Relaxed surfaces of SbPI2Zn4 (I-42m)

Miller indices refer to the conventional cell with roughly a = 6.0 Å, c = 12.1 Å. A slab's termination, or an adsorbate's site, needn't be the most stable one. Unless it was free, the lattice is the bulk crystal's, which may come from another functional.

A (001) slab (6 I, 3 P, 3 Sb and 12 Zn atoms), relaxed in r2SCAN+rVV10:
24
Lattice="6.0467 0 0 0 6.0467 0 0 0 32.361" pbc="T T F"
I 0 3.023 7.095
Zn 1.372 1.875 9.064
Zn 4.675 4.172 9.064
Sb 0 0 10.117
P 3.023 3.023 10.164
Zn 4.377 1.543 11.291
Zn 1.67 4.503 11.291
I 3.023 0 13.184
I 0 3.023 13.156
Zn 1.389 1.429 15.041
Zn 4.658 4.618 15.041
P 0 0 16.181
Sb 3.023 3.023 16.181
Zn 4.658 1.429 17.32
Zn 1.389 4.618 17.32
I 3.023 0 19.177
I 0 3.023 19.205
Zn 1.67 1.543 21.07
Zn 4.377 4.503 21.07
Sb 0 0 22.244
P 3.023 3.023 22.197
Zn 4.675 1.875 23.297
Zn 1.372 4.172 23.297
I 0 3.023 25.266

A (001) slab (6 I, 3 P, 3 Sb and 12 Zn atoms), relaxed in r2SCAN+rVV10 with the first 8 atoms held:
24
Lattice="6.0467 0 0 0 6.0467 0 0 0 30.4881" pbc="T T F"
Zn 1.615 1.615 13.167
Zn 4.432 4.432 13.167
Sb 0 0 14.308
P 3.023 3.023 14.308
Zn 4.432 1.615 15.448
Zn 1.615 4.432 15.448
I 3.023 0 17.321
I 0 3.023 17.321
Zn 1.398 1.398 7.198
Zn 4.648 4.648 7.198
Sb 3.023 3.023 8.12
P 0 0 8.218
Zn 4.628 1.419 9.378
Zn 1.419 4.628 9.378
I 3.023 0 11.166
I 0 3.023 11.166
Zn 1.411 1.411 19.33
Zn 4.635 4.635 19.33
P 0 0 20.404
Sb 3.023 3.023 20.42
Zn 4.669 1.378 21.757
Zn 1.378 4.669 21.757
I 3.023 0 23.361
I 0 3.023 23.361

A (103) slab (16 I, 8 P, 8 Sb and 32 Zn atoms), relaxed in r2SCAN+rVV10:
64
Lattice="6.0467 0 0 0 21.7798 0 0 0 27.7789" pbc="T T F"
Sb 2.876 5.681 6.693
Zn 4.604 4.191 7.714
I 0.01 20.89 7.938
Zn 3.993 7.509 8.026
I 3.052 9.972 8.011
P 2.907 14.299 8.54
Zn 1.157 1.245 8.911
Zn 1.644 4.975 8.852
P 0.102 3.287 9.055
Zn 4.329 12.655 9.1
I 3.082 18.396 9.603
I 0.049 7.444 9.715
Zn 3.947 15.891 9.713
Zn 1.647 13.675 10.336
Zn 4.782 20.617 10.32
Zn 1.735 9.752 10.401
Sb 3.12 0.806 10.477
Sb 0.072 11.688 10.577
Zn 4.669 2.82 10.769
I 0.05 15.913 11.322
I 3.066 5.031 11.4
Zn 1.548 18.366 11.939
Zn 4.481 7.384 12.111
P 0.058 20.096 12.149
P 3.074 9.2 12.199
Zn 1.502 0.09 12.317
Zn 4.495 11.004 12.442
I 3.069 13.381 13.033
I 0.079 2.48 13.124
Sb 3.072 17.547 13.826
Zn 1.672 4.712 13.919
Zn 1.639 8.679 13.911
Zn 4.662 15.553 13.867
Zn 4.695 19.521 13.86
Sb 0.048 6.685 13.953
I 0.046 10.851 14.746
I 3.103 21.752 14.654
Zn 1.471 13.229 15.337
Zn 4.525 2.363 15.462
P 3.081 4.136 15.63
P 0.051 15.032 15.58
Zn 1.458 16.848 15.667
Zn 4.571 5.866 15.84
I 0.042 19.202 16.379
I 3.073 8.319 16.457
Zn 1.646 21.412 17.01
Sb 3.095 12.545 17.202
Sb 0.096 1.646 17.302
Zn 4.671 10.558 17.443
Zn 4.758 14.48 17.378
Zn 1.759 3.615 17.459
Zn 0.924 8.342 18.066
I 3.072 16.788 18.064
I 0.058 5.836 18.175
Zn 1.305 11.577 18.679
P 3.126 20.945 18.723
Zn 4.18 1.208 18.868
Zn 4.667 19.258 18.927
P 5.931 9.933 19.239
I 3.034 3.343 19.841
I 0.028 14.261 19.768
Zn 0.97 16.724 19.753
Zn 1.58 20.042 20.064
Sb 5.899 18.551 21.086

A (105) slab (10 I, 5 P, 5 Sb and 20 Zn atoms), relaxed in r2SCAN+rVV10 with the first 15 atoms held:
40
Lattice="6.0467 0 0 -3.0233 16.2739 0 0 0 26.5966" pbc="T T F"
Zn 4.432 3.387 11.597
I 0 8.389 11.619
Zn -1.409 13.199 11.717
Sb 3.023 15.121 12.179
Zn 1.615 0.77 12.64
I 3.023 5.58 12.738
Zn 1.409 10.582 12.761
P 0 12.313 13.298
Zn 1.409 14.044 13.836
I 0 2.772 13.858
Zn -1.409 7.582 13.956
Sb 3.023 9.505 14.418
Zn -1.409 11.427 14.879
Zn 1.409 4.965 15
I 0 16.237 14.978
I 2.978 3.248 7.066
Sb -0.243 10.056 7.182
Zn 1.513 8.399 7.829
Zn 4.114 5.237 8.369
Zn 0.919 11.572 8.834
P 3.048 7.195 8.923
Zn -1.426 8.86 9.157
I -0.055 14.018 9.281
Zn 1.797 2.771 9.425
Sb -0.033 4.473 9.882
I 3.021 11.151 10.423
Zn 1.581 6.374 10.52
Zn 1.243 16.089 10.698
P 2.995 1.664 11.028
P -0.001 6.701 15.524
Zn 1.101 8.685 15.897
I 2.99 13.484 16.069
Zn 4.558 1.966 16.641
Zn -2.177 15.957 16.58
Sb 2.977 3.944 16.718
Zn 4.873 5.596 17.173
I -0.093 10.654 17.16
P -0.113 0.963 18.12
Zn 1.078 2.913 18.099
I -0.006 5.031 19.447

A (102) slab (10 I, 5 P, 5 Sb and 20 Zn atoms), relaxed in r2SCAN+rVV10:
40
Lattice="6.0467 0 0 0 17.0748 0 0 0 23.4814" pbc="T T F"
Sb 2.943 6.202 6.913
P 2.93 14.915 7.176
I 3.07 2.079 7.432
I 3.058 10.667 7.467
Zn 4.025 8.247 7.882
Zn 4.366 13.42 8.036
Zn 3.923 16.736 7.983
Zn 4.589 4.715 8.125
Zn 1.637 5.914 9.122
Zn 1.702 14.659 9.077
I 0.085 8.476 9.549
I 0.059 17.058 9.546
Zn 1.553 2.434 9.722
P 0.14 4.25 9.66
Sb 0.107 12.781 9.681
Zn 1.761 10.848 9.877
Zn 4.729 4.078 11.431
I 3.102 6.386 11.643
Zn 4.507 12.481 11.61
Sb 3.102 2.113 11.741
P 3.104 10.651 11.741
I 3.102 14.916 11.838
Zn 4.507 8.821 11.871
Zn 4.729 0.149 12.05
Zn 1.761 10.454 13.604
Zn 1.553 1.793 13.76
Sb 0.107 8.521 13.8
P 0.14 17.052 13.822
I 0.059 4.244 13.935
I 0.085 12.826 13.932
Zn 1.702 6.643 14.404
Zn 1.637 15.388 14.36
Zn 4.366 7.882 15.445
Zn 4.589 16.587 15.357
Zn 3.923 4.566 15.498
Zn 4.025 13.054 15.6
I 3.07 2.148 16.05
I 3.058 10.635 16.014
P 2.93 6.387 16.305
Sb 2.943 15.1 16.569
